Relaxed structures: Pm-3m ScPt3(100) on P42/mnm TiO2(100)

5 cells of ScPt3(100) on 6 of TiO2(100), with [02-1] along [001]; the film is strained by +3.3% and −0.1% in the plane and −1.4% along its normal. The learned potential PET-MAD placed the film on the substrate, for up to three pairs of terminations. DFT then relaxed up to 6 Å on each side of the interface, with the rest of the substrate held and the rest of the film rigid, and the same atoms of each slab alone.

The interface (96 O, 45 Pt, 15 Sc and 48 Ti atoms), relaxed in r2SCAN+rVV10:
204
Lattice="8.8722 0 0 0 9.175 0 0 0 43.2" pbc="T T F"
O 2.956 1.715 6.949
O 5.913 1.715 6.949
O 8.87 1.715 6.949
O 2.956 6.302 6.949
O 5.913 6.302 6.949
O 8.87 6.302 6.949
Ti 1.475 2.211 7.924
Ti 4.433 2.211 7.924
Ti 7.39 2.211 7.924
Ti 1.475 6.798 7.924
Ti 4.433 6.798 7.924
Ti 7.39 6.798 7.924
O 0.003 3.413 8.706
O 2.96 3.413 8.706
O 5.918 3.413 8.706
O 0.003 8 8.706
O 2.96 8 8.706
O 5.918 8 8.706
O 1.48 1.005 9.293
O 4.437 1.005 9.293
O 7.394 1.005 9.293
O 1.48 5.592 9.293
O 4.437 5.592 9.293
O 7.394 5.592 9.293
Ti 2.948 4.555 10.166
Ti 5.905 4.555 10.166
Ti 8.863 4.555 10.166
Ti 2.948 9.142 10.166
Ti 5.905 9.142 10.166
Ti 8.863 9.142 10.166
O 1.478 3.74 11.061
O 4.436 3.74 11.061
O 7.393 3.74 11.061
O 1.478 8.327 11.061
O 4.436 8.327 11.061
O 7.393 8.327 11.061
O 0.001 1.45 11.575
O 2.958 1.45 11.575
O 5.915 1.45 11.575
O 0.001 6.037 11.575
O 2.958 6.037 11.575
O 5.915 6.037 11.575
Ti 1.479 2.294 12.479
Ti 4.436 2.294 12.479
Ti 7.394 2.294 12.479
Ti 1.479 6.881 12.479
Ti 4.436 6.881 12.479
Ti 7.394 6.881 12.479
O 0 3.192 13.377
O 2.957 3.192 13.377
O 5.915 3.192 13.377
O 0 7.779 13.377
O 2.957 7.779 13.377
O 5.915 7.779 13.377
O 1.479 0.898 13.875
O 4.436 0.898 13.875
O 7.394 0.898 13.875
O 1.479 5.485 13.875
O 4.436 5.485 13.875
O 7.394 5.485 13.875
Ti 0 0 14.773
Ti 2.957 0 14.773
Ti 5.915 0 14.773
Ti 0 4.588 14.773
Ti 2.957 4.588 14.773
Ti 5.915 4.588 14.773
O 1.479 3.689 15.671
O 4.436 3.689 15.671
O 7.394 3.689 15.671
O 1.479 8.277 15.671
O 4.436 8.277 15.671
O 7.394 8.277 15.671
O 0 1.396 16.169
O 2.957 1.396 16.169
O 5.915 1.396 16.169
O 0 5.983 16.169
O 2.957 5.983 16.169
O 5.915 5.983 16.169
Ti 1.479 2.294 17.067
Ti 4.436 2.294 17.067
Ti 7.394 2.294 17.067
Ti 1.479 6.881 17.067
Ti 4.436 6.881 17.067
Ti 7.394 6.881 17.067
O 0 3.192 17.965
O 2.957 3.192 17.965
O 5.915 3.192 17.965
O 0 7.779 17.965
O 2.957 7.779 17.965
O 5.915 7.779 17.965
O 1.479 0.898 18.463
O 4.436 0.898 18.463
O 7.394 0.898 18.463
O 1.479 5.485 18.463
O 4.436 5.485 18.463
O 7.394 5.485 18.463
Ti 0 0 19.361
Ti 2.957 0 19.361
Ti 5.915 0 19.361
Ti 0 4.588 19.361
Ti 2.957 4.588 19.361
Ti 5.915 4.588 19.361
O 1.488 3.674 20.226
O 7.378 3.693 20.25
O 7.385 8.255 20.245
O 4.436 3.674 20.277
O 1.486 8.272 20.269
O 4.427 8.253 20.265
O 2.994 1.36 20.809
O 5.881 1.366 20.84
O 8.839 1.352 20.823
O 8.863 5.945 20.828
O 2.967 5.958 20.836
O 5.902 5.958 20.832
Ti 1.401 2.323 21.616
Ti 4.448 2.251 21.6
Ti 1.492 6.858 21.607
Ti 7.352 6.862 21.632
Ti 7.434 2.454 21.726
Ti 4.441 6.937 21.701
O 0.042 3.254 22.471
O 2.927 3.265 22.497
O 5.918 7.927 22.526
O 8.844 7.881 22.477
O 5.891 3.28 22.581
O 2.962 7.837 22.633
O 1.531 1.031 23.115
O 7.313 1.115 23.152
O 4.489 5.626 23.219
O 1.502 5.715 23.186
O 7.347 5.782 23.297
O 4.322 1.101 23.418
Ti 8.846 0.107 23.591
Ti 2.997 4.563 23.702
Ti 5.85 0.053 23.888
Ti 6.005 4.526 24.004
Ti 2.885 9.052 24.052
Ti 0.019 5.161 24.362
O 7.625 3.783 24.707
O 1.154 8.506 24.809
O 4.358 3.646 24.858
O 4.615 8.158 24.895
O 1.718 4.23 25.105
O 7.33 8.676 25.055
Sc 4.189 2.091 26.339
Sc 6.036 7.405 26.372
Pt 5.079 4.769 26.54
Pt 6.693 0.969 26.598
Pt 1.473 2.576 26.634
Pt 8.591 6.223 26.619
Pt 3.324 8.421 26.595
Sc 0.52 9.029 26.635
Sc 7.65 3.555 26.685
Sc 2.282 5.414 26.731
Pt 2.377 0.89 28.501
Pt 5.871 2.668 28.504
Pt 3.278 3.63 28.523
Pt 6.747 5.494 28.503
Pt 4.147 6.438 28.491
Pt 1.505 7.328 28.505
Pt 7.665 8.176 28.53
Pt 8.569 1.744 28.57
Pt 0.579 4.496 28.603
Pt 5.041 9.139 28.576
Pt 6.816 0.848 30.509
Sc 4.142 1.779 30.504
Pt 1.494 2.683 30.501
Sc 7.667 3.609 30.49
Pt 5.037 4.511 30.475
Sc 2.388 5.473 30.48
Pt 8.572 6.357 30.476
Sc 5.905 7.277 30.5
Pt 3.259 8.224 30.49
Sc 0.609 9.116 30.482
Pt 2.368 0.861 32.424
Pt 8.578 1.78 32.425
Pt 5.916 2.696 32.424
Pt 3.255 3.615 32.425
Pt 0.593 4.531 32.424
Pt 6.804 5.45 32.425
Pt 4.142 6.366 32.424
Pt 1.48 7.285 32.425
Pt 7.691 8.201 32.424
Pt 5.029 9.12 32.425
Pt 6.804 0.861 34.357
Sc 4.145 1.781 34.421
Pt 1.48 2.696 34.357
Sc 7.694 3.616 34.421
Pt 5.029 4.531 34.357
Sc 2.371 5.451 34.421
Pt 8.578 6.366 34.357
Sc 5.92 7.286 34.421
Pt 3.255 8.201 34.357
Sc 0.596 9.121 34.421
Pt 2.37 0.861 36.232
Pt 8.581 1.779 36.235
Pt 5.919 2.696 36.232
Pt 3.258 3.614 36.235
Pt 0.596 4.531 36.232
Pt 6.807 5.449 36.235
Pt 4.145 6.366 36.232
Pt 1.483 7.284 36.235
Pt 7.694 8.201 36.232
Pt 5.032 9.119 36.235

The strained slab of Pm-3m ScPt3(100) alone (45 Pt and 15 Sc atoms), relaxed in r2SCAN+rVV10:
60
Lattice="8.8722 0 0 0 9.175 0 0 0 23.04" pbc="T T F"
Sc 4.101 1.787 6.745
Sc 7.65 3.622 6.745
Sc 2.326 5.457 6.745
Sc 5.875 7.292 6.745
Sc 0.552 9.127 6.745
Pt 6.763 0.87 6.779
Pt 1.44 2.705 6.779
Pt 4.988 4.54 6.779
Pt 8.537 6.375 6.779
Pt 3.214 8.21 6.779
Pt 2.326 0.87 8.653
Pt 8.537 1.788 8.657
Pt 5.875 2.705 8.653
Pt 3.214 3.623 8.657
Pt 0.552 4.54 8.653
Pt 6.763 5.458 8.657
Pt 4.101 6.375 8.653
Pt 1.439 7.293 8.657
Pt 7.65 8.21 8.653
Pt 4.988 9.128 8.657
Pt 6.763 0.87 10.605
Sc 4.101 1.788 10.607
Pt 1.439 2.705 10.605
Sc 7.65 3.623 10.607
Pt 4.988 4.54 10.605
Sc 2.326 5.458 10.607
Pt 8.537 6.375 10.605
Sc 5.875 7.293 10.607
Pt 3.214 8.21 10.605
Sc 0.552 9.128 10.607
Pt 2.326 0.87 12.54
Pt 8.537 1.788 12.54
Pt 5.875 2.705 12.54
Pt 3.213 3.623 12.54
Pt 0.552 4.54 12.54
Pt 6.762 5.458 12.54
Pt 4.101 6.375 12.54
Pt 1.439 7.293 12.54
Pt 7.65 8.21 12.54
Pt 4.988 9.128 12.54
Pt 6.762 0.87 14.473
Sc 4.104 1.789 14.537
Pt 1.439 2.705 14.473
Sc 7.653 3.624 14.537
Pt 4.988 4.54 14.473
Sc 2.329 5.459 14.537
Pt 8.537 6.375 14.473
Sc 5.878 7.294 14.537
Pt 3.214 8.21 14.473
Sc 0.555 9.129 14.537
Pt 2.329 0.869 16.348
Pt 5.878 2.704 16.348
Pt 0.555 4.539 16.348
Pt 4.104 6.374 16.348
Pt 7.652 8.209 16.348
Pt 8.54 1.787 16.351
Pt 3.216 3.622 16.351
Pt 6.765 5.457 16.351
Pt 1.442 7.292 16.351
Pt 4.991 9.127 16.351

The interface (96 O, 45 Pt, 15 Sc and 48 Ti atoms), relaxed in r2SCAN+rVV10:
204
Lattice="8.8722 0 0 0 9.175 0 0 0 43.2" pbc="T T F"
O 2.956 1.715 6.811
O 5.913 1.715 6.811
O 8.87 1.715 6.811
O 2.956 6.302 6.811
O 5.913 6.302 6.811
O 8.87 6.302 6.811
Ti 1.475 2.211 7.785
Ti 4.433 2.211 7.785
Ti 7.39 2.211 7.785
Ti 1.475 6.798 7.785
Ti 4.433 6.798 7.785
Ti 7.39 6.798 7.785
O 0.003 3.413 8.567
O 2.96 3.413 8.567
O 5.918 3.413 8.567
O 0.003 8 8.567
O 2.96 8 8.567
O 5.918 8 8.567
O 1.48 1.005 9.154
O 4.437 1.005 9.154
O 7.394 1.005 9.154
O 1.48 5.592 9.154
O 4.437 5.592 9.154
O 7.394 5.592 9.154
Ti 2.948 4.555 10.027
Ti 5.905 4.555 10.027
Ti 8.863 4.555 10.027
Ti 2.948 9.142 10.027
Ti 5.905 9.142 10.027
Ti 8.863 9.142 10.027
O 1.478 3.74 10.922
O 4.436 3.74 10.922
O 7.393 3.74 10.922
O 1.478 8.327 10.922
O 4.436 8.327 10.922
O 7.393 8.327 10.922
O 0.001 1.45 11.436
O 2.958 1.45 11.436
O 5.915 1.45 11.436
O 0.001 6.037 11.436
O 2.958 6.037 11.436
O 5.915 6.037 11.436
Ti 1.479 2.294 12.341
Ti 4.436 2.294 12.341
Ti 7.394 2.294 12.341
Ti 1.479 6.881 12.341
Ti 4.436 6.881 12.341
Ti 7.394 6.881 12.341
O 0 3.192 13.239
O 2.957 3.192 13.239
O 5.915 3.192 13.239
O 0 7.779 13.239
O 2.957 7.779 13.239
O 5.915 7.779 13.239
O 1.479 0.898 13.737
O 4.436 0.898 13.737
O 7.394 0.898 13.737
O 1.479 5.485 13.737
O 4.436 5.485 13.737
O 7.394 5.485 13.737
Ti 0 0 14.634
Ti 2.957 0 14.634
Ti 5.915 0 14.634
Ti 0 4.588 14.634
Ti 2.957 4.588 14.634
Ti 5.915 4.588 14.634
O 1.479 3.689 15.533
O 4.436 3.689 15.533
O 7.394 3.689 15.533
O 1.479 8.277 15.533
O 4.436 8.277 15.533
O 7.394 8.277 15.533
O 0 1.396 16.03
O 2.957 1.396 16.03
O 5.915 1.396 16.03
O 0 5.983 16.03
O 2.957 5.983 16.03
O 5.915 5.983 16.03
Ti 1.479 2.294 16.928
Ti 4.436 2.294 16.928
Ti 7.394 2.294 16.928
Ti 1.479 6.881 16.928
Ti 4.436 6.881 16.928
Ti 7.394 6.881 16.928
O 0 3.192 17.826
O 2.957 3.192 17.826
O 5.915 3.192 17.826
O 0 7.779 17.826
O 2.957 7.779 17.826
O 5.915 7.779 17.826
O 1.479 0.898 18.324
O 4.436 0.898 18.324
O 7.394 0.898 18.324
O 1.479 5.485 18.324
O 4.436 5.485 18.324
O 7.394 5.485 18.324
Ti 0 0 19.222
Ti 2.957 0 19.222
Ti 5.915 0 19.222
Ti 0 4.588 19.222
Ti 2.957 4.588 19.222
Ti 5.915 4.588 19.222
O 1.479 3.715 20.116
O 4.438 3.714 20.116
O 7.392 3.712 20.119
O 1.478 8.297 20.12
O 4.436 8.299 20.115
O 7.395 8.302 20.122
O -0.001 1.418 20.667
O 2.958 1.421 20.66
O 5.92 1.419 20.664
O 2.953 6 20.665
O 5.921 6.006 20.666
O 8.867 6.004 20.672
Ti 1.483 2.294 21.534
Ti 4.437 2.296 21.523
Ti 7.399 2.286 21.528
Ti 1.467 6.868 21.526
Ti 4.445 6.854 21.517
Ti 7.397 6.893 21.549
O 0.009 3.335 22.365
O 2.979 3.329 22.38
O 5.916 3.322 22.386
O 2.949 7.909 22.365
O 5.894 7.917 22.38
O 8.871 7.911 22.391
O 1.454 1.126 23.024
O 4.405 1.12 23.022
O 7.364 1.121 23.043
O 1.516 5.71 23.047
O 4.465 5.707 23.027
O 7.416 5.713 23.04
Ti 5.974 4.557 23.749
Ti 2.906 9.136 23.696
Ti 0.07 4.538 23.765
Ti 2.999 4.543 23.781
Ti 5.862 9.134 23.769
Ti 8.798 9.133 23.792
O 1.529 3.783 24.641
O 7.452 3.821 24.651
O 4.494 3.895 24.735
O 7.326 8.402 24.654
O 1.446 8.46 24.691
O 4.366 8.492 24.714
Pt 0.895 9.144 26.646
Pt 7.1 0.794 26.683
Pt 4.472 1.701 26.738
Pt 1.802 2.634 26.711
Pt 8.004 3.407 26.677
Pt 5.348 4.486 26.671
Pt 2.688 5.416 26.737
Pt 0.053 6.219 26.728
Pt 6.298 7.14 26.724
Pt 3.583 8.089 26.711
Sc 2.697 0.799 28.542
Sc 0.892 4.442 28.547
Sc 8.033 8.118 28.526
Pt 0.049 1.695 28.598
Sc 6.242 2.599 28.55
Pt 3.566 3.532 28.598
Pt 7.076 5.321 28.588
Sc 4.481 6.296 28.559
Pt 1.841 7.257 28.584
Pt 5.366 9.032 28.596
Pt 7.136 0.778 30.52
Pt 4.467 1.697 30.53
Pt 1.803 2.62 30.542
Pt 8.011 3.533 30.516
Pt 5.342 4.447 30.532
Pt 2.683 5.368 30.521
Pt 0.031 6.286 30.483
Pt 6.255 7.208 30.524
Pt 3.588 8.128 30.534
Pt 0.919 9.038 30.516
Sc 2.692 0.781 32.452
Pt 0.032 1.7 32.453
Sc 6.241 2.616 32.452
Pt 3.58 3.535 32.453
Sc 0.917 4.451 32.452
Pt 7.129 5.37 32.453
Sc 4.466 6.286 32.452
Pt 1.806 7.205 32.453
Sc 8.015 8.121 32.452
Pt 5.355 9.04 32.453
Pt 7.132 0.783 34.422
Pt 4.467 1.701 34.422
Pt 1.808 2.618 34.422
Pt 8.016 3.536 34.422
Pt 5.357 4.453 34.422
Pt 2.693 5.371 34.422
Pt 0.034 6.288 34.422
Pt 6.242 7.206 34.422
Pt 3.583 8.123 34.422
Pt 0.919 9.041 34.422
Pt 0.032 1.702 36.327
Pt 3.581 3.537 36.327
Pt 7.13 5.371 36.327
Pt 1.807 7.206 36.327
Pt 5.356 9.041 36.327
Sc 2.693 0.782 36.384
Sc 6.242 2.617 36.384
Sc 0.919 4.452 36.384
Sc 4.468 6.287 36.384
Sc 8.017 8.122 36.384

The strained slab of Pm-3m ScPt3(100) alone (45 Pt and 15 Sc atoms), relaxed in r2SCAN+rVV10:
60
Lattice="8.8722 0 0 0 9.175 0 0 0 23.04" pbc="T T F"
Pt 7.129 0.793 6.69
Pt 4.467 1.71 6.69
Pt 1.806 2.627 6.69
Pt 8.016 3.545 6.69
Pt 5.354 4.462 6.69
Pt 2.693 5.38 6.691
Pt 0.031 6.297 6.69
Pt 6.242 7.215 6.69
Pt 3.58 8.132 6.69
Pt 0.918 9.05 6.69
Sc 2.692 0.792 8.494
Sc 6.241 2.627 8.494
Sc 0.917 4.462 8.494
Sc 4.467 6.298 8.494
Sc 8.016 8.132 8.493
Pt 0.03 1.71 8.554
Pt 3.579 3.545 8.554
Pt 7.128 5.38 8.555
Pt 1.805 7.215 8.555
Pt 5.354 9.05 8.554
Pt 7.128 0.792 10.489
Pt 4.466 1.71 10.488
Pt 1.805 2.628 10.489
Pt 8.015 3.545 10.488
Pt 5.354 4.463 10.489
Pt 2.692 5.38 10.488
Pt 0.03 6.298 10.489
Pt 6.241 7.215 10.488
Pt 3.579 8.133 10.489
Pt 0.917 9.05 10.488
Sc 2.691 0.792 12.421
Pt 0.031 1.71 12.422
Sc 6.24 2.627 12.421
Pt 3.58 3.545 12.422
Sc 0.917 4.462 12.421
Pt 7.129 5.38 12.422
Sc 4.465 6.297 12.421
Pt 1.805 7.215 12.422
Sc 8.014 8.132 12.421
Pt 5.354 9.05 12.422
Pt 7.131 0.794 14.392
Pt 4.467 1.712 14.392
Pt 1.808 2.629 14.392
Pt 8.016 3.547 14.392
Pt 5.357 4.464 14.392
Pt 2.692 5.382 14.392
Pt 0.033 6.299 14.392
Pt 6.241 7.217 14.392
Pt 3.582 8.134 14.392
Pt 0.918 9.052 14.392
Pt 0.032 1.712 16.296
Pt 3.58 3.547 16.296
Pt 7.129 5.382 16.296
Pt 1.806 7.217 16.296
Pt 5.355 9.052 16.296
Sc 2.693 0.793 16.353
Sc 6.242 2.628 16.353
Sc 0.918 4.463 16.353
Sc 4.467 6.298 16.353
Sc 8.016 8.133 16.353
